Relaxed surfaces of Ca2Ir2O7 (Imma)

Miller indices refer to the conventional cell with roughly a = 7.2 Å, b = 10.1 Å, c = 7.3 Å. A slab's termination, or an adsorbate's site, needn't be the most stable one. Unless it was free, the lattice is the bulk crystal's, which may come from another functional.

A (110) slab (8 Ca, 8 Ir and 28 O atoms, net moment 0.3 μB), relaxed in r2SCAN with the first 18 atoms held:
44
Lattice="7.1897 0 0 -3.4319 6.3177 0 0 0 26.2768" pbc="T T F"
O -0.394 3.968 11.345
O 3.93 4.277 11.333
Ir -0.013 2.146 11.9
Ca 3.581 2.146 11.9
Ir -1.729 5.305 11.9
Ca 1.865 5.305 11.9
O 3.233 0.016 12.466
O 0.367 0.324 12.455
O 1.486 2.85 12.914
O 5.893 2.041 13.363
O -1.915 4.873 13.813
O 3.59 2.684 14.271
O 1.95 5.055 14.26
Ca 3.493 0.06 14.826
Ca 7.088 0.06 14.826
Ir 1.777 3.219 14.826
Ir 5.372 3.219 14.826
O -0.035 3.755 15.382
O 2.649 0.033 7.658
O 1.886 2.81 8.035
O 0.072 0.645 8.395
O 5.604 2.846 8.384
Ir 1.904 1.153 8.879
Ca 0.107 4.282 8.905
Ca 3.706 4.158 9.002
Ir 5.539 1.127 9.08
O 1.869 5.559 9.477
O 3.663 1.642 9.609
O -1.53 5.758 9.991
O 1.295 2.243 10.448
O 5.659 1.382 10.97
O 1.61 1.396 15.447
O 5.416 1.494 15.775
O -2.29 4.562 16.233
O 2.114 3.64 16.837
O 3.238 6.185 17.111
O 3.752 0.094 17.329
Ca -0.221 4.252 17.631
Ca 1.602 1.063 17.724
Ir 5.308 1.22 17.663
Ir 3.706 4.358 17.732
O 4.047 2.54 18.31
O -0.415 2.118 18.406
O -2.13 5.135 18.76

A (110) slab (8 Ca, 8 Ir and 28 O atoms, net moment 0.3 μB), relaxed in r2SCAN with the first 22 atoms held:
44
Lattice="7.1897 0 0 -3.4319 6.3177 0 0 0 26.2768" pbc="T T F"
O 2.649 0.033 6.408
O 1.886 2.81 6.785
O 0.072 0.645 7.145
O 5.604 2.846 7.134
Ir 1.904 1.153 7.629
Ca 0.107 4.282 7.655
Ir 5.539 1.127 7.83
Ca 3.706 4.158 7.752
O 1.869 5.559 8.227
O 3.663 1.642 8.359
O -1.53 5.758 8.741
O 1.295 2.243 9.198
O 5.659 1.382 9.72
O -0.394 3.968 10.095
O 3.93 4.277 10.083
Ir -0.013 2.146 10.65
Ca 3.581 2.146 10.65
Ir -1.729 5.305 10.65
Ca 1.865 5.305 10.65
O 3.233 0.016 11.216
O 0.367 0.324 11.205
O 1.486 2.85 11.664
O 5.832 2.017 12.087
O -1.9 4.872 12.558
O 3.544 2.713 13.005
O 1.895 5.055 13.038
Ca 7.083 0.06 13.512
Ir 5.326 3.222 13.548
Ca 3.458 0.069 13.56
Ir 1.741 3.229 13.609
O 1.591 1.39 14.189
O -0.081 3.693 14.185
O 5.359 1.485 14.491
O -2.336 4.57 14.952
O 2.07 3.636 15.607
O 3.2 6.186 15.823
O 3.718 0.095 16.071
Ir 5.278 1.22 16.381
Ca -0.26 4.255 16.4
Ca 1.563 1.064 16.459
Ir 3.679 4.367 16.46
O 4.027 2.551 17.036
O -0.451 2.107 17.147
O -2.164 5.152 17.491

A (110) slab with H added as an adsorbate (8 Ca, 1 H, 8 Ir and 28 O atoms, net moment 1 μB), relaxed in r2SCAN with the first 22 atoms held:
45
Lattice="7.1897 0 0 -3.4319 6.3177 0 0 0 26.2768" pbc="T T F"
O -2.13 5.135 6.267
O -0.415 2.118 6.621
O 4.047 2.54 6.717
Ca 1.602 1.063 7.303
Ir 3.706 4.358 7.295
Ir 5.308 1.22 7.364
Ca -0.221 4.252 7.396
O 3.752 0.094 7.698
O 3.238 6.185 7.916
O 2.114 3.64 8.189
O -2.29 4.562 8.794
O 5.416 1.494 9.252
O 1.61 1.396 9.58
O -0.035 3.755 9.645
Ca 3.493 0.06 10.2
Ca 7.088 0.06 10.2
Ir 1.777 3.219 10.2
Ir 5.372 3.219 10.2
O 3.59 2.684 10.756
O 1.95 5.055 10.767
O -1.915 4.873 11.214
O 5.893 2.041 11.664
O 1.516 2.865 12.1
O 0.436 0.344 12.535
O -0.157 6.299 12.531
Ir 0.029 2.149 13.109
Ca 3.593 2.13 13.101
Ir -1.699 5.31 13.142
Ca 1.846 5.227 13.158
O 3.953 4.279 13.702
O -0.396 3.946 13.751
O 5.708 1.352 14.053
O 1.351 2.296 14.552
O -1.494 5.811 15.035
O 3.689 1.638 15.391
O 1.883 5.534 15.569
Ir 5.556 1.114 15.94
Ca 3.718 4.101 15.999
Ir 1.895 1.169 16.082
Ca 0.109 4.28 16.149
O 0.095 0.625 16.632
O 5.619 2.824 16.672
O 1.918 2.768 17.014
O -0.743 6.221 17.457
H -1.258 6.271 18.269

A (110) slab with CO added as an adsorbate (1 C, 8 Ca, 8 Ir and 29 O atoms, net moment 1.9 μB), relaxed in r2SCAN with the first 22 atoms held:
46
Lattice="7.1897 0 0 -3.4319 6.3177 0 0 0 26.2768" pbc="T T F"
O 2.649 0.033 6.408
O 1.886 2.81 6.785
O 0.072 0.645 7.145
O 5.604 2.846 7.134
Ir 1.904 1.153 7.629
Ca 0.107 4.282 7.655
Ir 5.539 1.127 7.83
Ca 3.706 4.158 7.752
O 1.869 5.559 8.227
O 3.663 1.642 8.359
O -1.53 5.758 8.741
O 1.295 2.243 9.198
O 5.659 1.382 9.72
O -0.394 3.968 10.095
O 3.93 4.277 10.083
Ir -0.013 2.146 10.65
Ca 3.581 2.146 10.65
Ir -1.729 5.305 10.65
Ca 1.865 5.305 10.65
O 3.233 0.016 11.216
O 0.367 0.324 11.205
O 1.486 2.85 11.664
O 5.844 2.054 12.079
O -1.9 4.874 12.557
O 3.55 2.714 13.031
O 1.9 5.042 13.016
Ir 5.334 3.219 13.544
Ca 3.463 0.046 13.577
Ir 1.746 3.219 13.628
Ca 3.678 6.28 13.576
O 1.578 1.376 14.161
O -0.084 3.706 14.152
O 5.398 1.483 14.456
O -2.377 4.425 15.01
O 1.98 3.616 15.576
O 3.135 6.181 15.835
O 3.712 0.141 15.992
Ir 5.239 1.272 16.35
Ca -0.306 4.298 16.413
Ca 1.576 1.106 16.484
Ir 3.574 4.421 16.61
O -0.486 2.13 17.108
O 4.007 2.545 17.069
O -2.095 5.295 17.413
C 2.462 4.573 18.059
O 1.667 4.644 18.889

A (110) slab with CO added as an adsorbate (1 C, 8 Ca, 8 Ir and 29 O atoms, net moment 2 μB), relaxed in r2SCAN with the first 22 atoms held:
46
Lattice="7.1897 0 0 -3.4319 6.3177 0 0 0 26.2768" pbc="T T F"
O -2.13 5.135 6.267
O -0.415 2.118 6.621
O 4.047 2.54 6.717
Ca 1.602 1.063 7.303
Ir 3.706 4.358 7.295
Ir 5.308 1.22 7.364
Ca -0.221 4.252 7.396
O 3.752 0.094 7.698
O 3.238 6.185 7.916
O 2.114 3.64 8.189
O -2.29 4.562 8.794
O 5.416 1.494 9.252
O 1.61 1.396 9.58
O -0.035 3.755 9.645
Ca 3.493 0.06 10.2
Ca 7.088 0.06 10.2
Ir 1.777 3.219 10.2
Ir 5.372 3.219 10.2
O 3.59 2.684 10.756
O 1.95 5.055 10.767
O -1.915 4.873 11.214
O 5.893 2.041 11.664
O 1.529 2.839 12.092
O 0.419 0.304 12.561
O -0.152 6.315 12.567
Ir 0.046 2.13 13.093
Ca 3.609 2.167 13.11
Ca 1.93 5.315 13.136
Ir -1.667 5.289 13.16
O -0.34 3.939 13.715
O 3.99 4.292 13.775
O 5.71 1.372 14.053
O 1.361 2.255 14.538
O -1.404 5.689 15.143
O 3.699 1.576 15.398
O 1.911 5.536 15.598
Ir 5.563 1.127 15.947
Ir 1.951 1.133 16.044
Ca 0.292 4.026 15.969
Ca 3.925 4.46 16.101
O 0.144 0.677 16.603
O -1.547 2.862 16.612
O 2.119 2.782 17.203
O 2.722 0.776 17.91
C 2.725 2.056 18.245
O 3.185 2.59 19.209
